Relaxed structures: amorphous In41Sn34Ga25 oxide

A learned potential made each cell by melting and quenching, and DFT then relaxed it at 0 K.

A cell of the glass, with its volume free (Ga10In16O65Sn13), relaxed in r2SCAN+rVV10:
104
Lattice="11.0611 0 0 0 11.0611 0 0 0 11.0611" pbc="T T T"
O 10.393 8.715 0.001
O 3.19 0.982 0.184
O 4.345 5.906 0.304
O 0.815 6.4 0.277
O 9.788 0.616 0.433
O 6.655 0.864 0.624
Sn 10.056 5.945 0.622
O 5.17 3.25 0.72
O 7.7 9.671 0.692
O 9.357 4.102 0.864
Sn 2.91 10.148 0.93
Ga 10.962 10.27 0.859
Ga 10.308 2.367 1.194
O 8.607 7.083 1.254
In 2.223 2.279 1.412
O 2.627 4.281 1.398
O 5.843 7.822 1.534
O 2.854 8.282 1.645
Sn 8.259 0.203 1.812
O 4.799 10.255 1.756
O 6.626 5.262 1.946
O 1.31 10.974 1.926
Sn 4.512 4.841 1.985
In 5.43 1.477 2.173
O 8.882 2.06 2.359
Sn 8.008 3.864 2.496
O 0.525 2.504 2.717
Ga 4.535 8.492 2.758
O 9.91 10.436 2.757
In 7.269 7.131 2.884
O 0.231 8.227 2.882
O 3.548 1.452 3.06
O 3.866 6.557 3.297
O 6.957 0.114 3.383
O 6.582 2.844 3.396
Sn 1.961 7.512 3.403
O 9.443 4.646 3.636
In 0.273 0.595 3.661
O 4.342 3.986 3.792
O 8.369 8.62 3.821
O 1.358 5.576 4.006
O 3.201 9.181 4.011
O 5.817 8.449 4.194
Ga 10.147 8.773 4.177
In 0.259 3.74 4.504
Ga 7.097 9.774 4.513
O 7.09 5.943 4.638
Sn 3.389 1.53 5.027
In 3.19 5.214 4.972
In 6.033 3.994 5.114
O 1.772 0.208 5.169
O 10.638 1.767 5.278
O 10.117 7.253 5.416
O 1.766 7.765 5.531
O 2.243 3.105 5.556
In 8.933 5.457 5.572
O 10.286 9.959 5.818
In 6.127 7.323 6.021
Sn 2.951 9.389 6.019
O 4.873 2.498 6.072
O 7.834 3.694 6.135
O 4.254 -0.001 6.174
O 10.788 4.782 6.279
O 4.978 5.549 6.295
O 7.349 9.168 6.328
Ga 0.697 6.437 6.448
Sn 0.247 0.47 6.716
O 7.223 0.808 6.837
O 2.324 5.482 6.866
O 4.38 8.211 6.942
In 9.477 8.305 7.103
O 7.973 6.549 7.309
Sn 5.33 1.209 7.599
Sn 8.173 2.458 7.605
O 1.741 10.105 7.569
In 2.565 3.438 7.731
Ga 7.428 10.264 7.838
O 9.745 1.299 8.026
In 3.842 6.433 7.958
O 0.111 7.45 7.952
O 1.232 1.642 8.056
O 3.735 1.771 8.562
O 6.404 2.665 8.68
O 8.782 9.411 8.747
O 9.028 3.86 8.788
Ga 8.13 5.496 8.847
O 6.074 10.809 8.934
O 4.023 4.495 9.022
O 1.24 4.315 9.09
In 2.554 0.209 9.24
In 10.886 2.835 9.164
O 2.716 7.075 9.511
In 0.95 8.058 9.755
O 6.63 5.32 9.94
O 9.272 6.542 9.87
Ga 5.488 3.768 9.983
O 6.537 8.165 10
O 3.987 9.774 10.248
Sn 8.524 8.355 10.529
O 1.356 10.033 10.525
In 2.434 5.236 10.569
Sn 5.844 10.112 10.92
O 0.59 2.536 11.053
Ga 5.909 6.744 11.057

A cell of the glass, with its volume free (Ga10In16O63Sn12), relaxed in r2SCAN+rVV10:
101
Lattice="10.8068 0 0 0 10.8068 0 0 0 10.8068" pbc="T T T"
O 6.308 2.225 0.017
O 5.491 7.408 0.11
O 3.06 9.211 0.166
O 6.922 5.14 0.331
Sn 4.807 1.047 0.448
In 1.967 7.459 0.413
In 7.952 3.326 0.519
O 1.622 4.047 0.49
O 0.265 0.558 0.892
O 2.887 1.587 0.987
Sn 5.059 5.521 1.005
O 9.553 4.402 1.071
O 7.879 7.874 1.092
O 0.319 6.366 1.284
O 3.243 6.201 1.616
In 2.199 10.465 1.612
Sn 9.146 0.414 1.726
In 9.843 7.929 1.66
In 6.081 8.989 1.701
O 4.771 3.751 2.068
In 2.723 3.503 2.165
O 4.764 0.185 2.263
O 8.503 2.159 2.283
O 1.501 8.499 2.375
O 7.508 10.329 2.647
O 9.937 9.699 2.817
In 10.394 4.845 2.938
O 6.14 5.793 2.92
O 0.934 3.194 3.145
O 4.607 8.352 3.102
O 9.468 6.914 3.519
In 2.896 7.118 3.512
O 1.743 0.048 3.603
Ga 4.815 1.082 3.925
O 8.56 4.422 3.897
O 3.353 2.231 3.972
Sn 5.295 4.243 3.999
Ga 0.749 9.346 3.972
O 3.464 5.056 4.196
O 6.119 2.434 4.259
O 0.922 5.768 4.345
Sn 7.692 6.239 4.259
Ga 8.354 9.695 4.266
O 7.155 8.245 4.436
In 8.295 2.404 4.498
Sn 1.4 1.778 4.574
O 10.204 1.369 4.655
Ga 5.369 8.692 4.74
O 1.795 8.172 5.03
O 5.39 10.506 5.05
O 10.074 9.214 5.235
Ga 2.077 4.792 5.427
O 6.171 5.389 5.462
O 8.128 0.247 5.587
In 10.568 6.956 5.651
O 4.446 7.617 5.886
O 1.388 3.213 5.968
O 8.566 6.549 6.117
O 1.327 0.507 6.32
Sn 10.093 0.132 6.398
O 7.971 3.458 6.388
O 4.166 1.391 6.666
Ga 5.554 0.231 6.865
O 2.531 5.812 6.851
O 10.422 4.908 7.146
Sn 5.155 6.146 7.083
In 2.464 7.952 7.071
O 9.956 1.819 7.514
O 4.632 4.268 7.527
O 0.351 7.8 7.46
Ga 0.366 3.286 7.636
Sn 8.473 5.118 7.553
Ga 8.221 2.297 7.777
Sn 2.692 0.884 7.884
O 5.893 9.536 7.878
O 6.786 1.209 8.022
O 3.097 9.695 7.975
O 9.68 10.053 8.207
O 6.8 6.086 8.273
O 2.073 2.914 8.466
O 4.001 7.054 8.527
In 2.934 4.929 8.802
Ga 9.939 8.031 8.8
In 5.532 3.081 8.981
O 7.78 3.615 9.021
O 8.103 8.339 9.134
In 7.43 10.278 9.15
O 1.257 0.513 9.283
O 4.2 1.334 9.355
O 9.313 6.162 9.421
In 4.483 8.925 9.401
O 10.503 3.379 9.491
O 1.468 6.208 9.601
Ga 10.542 10.504 9.909
O 4.365 4.442 10.238
Sn 7.385 6.831 10.193
O 8.798 0.307 10.54
In 1.264 2.22 10.456
Sn 0.005 5.095 10.487
O 10.719 8.678 10.451
O 5.829 10.133 10.685
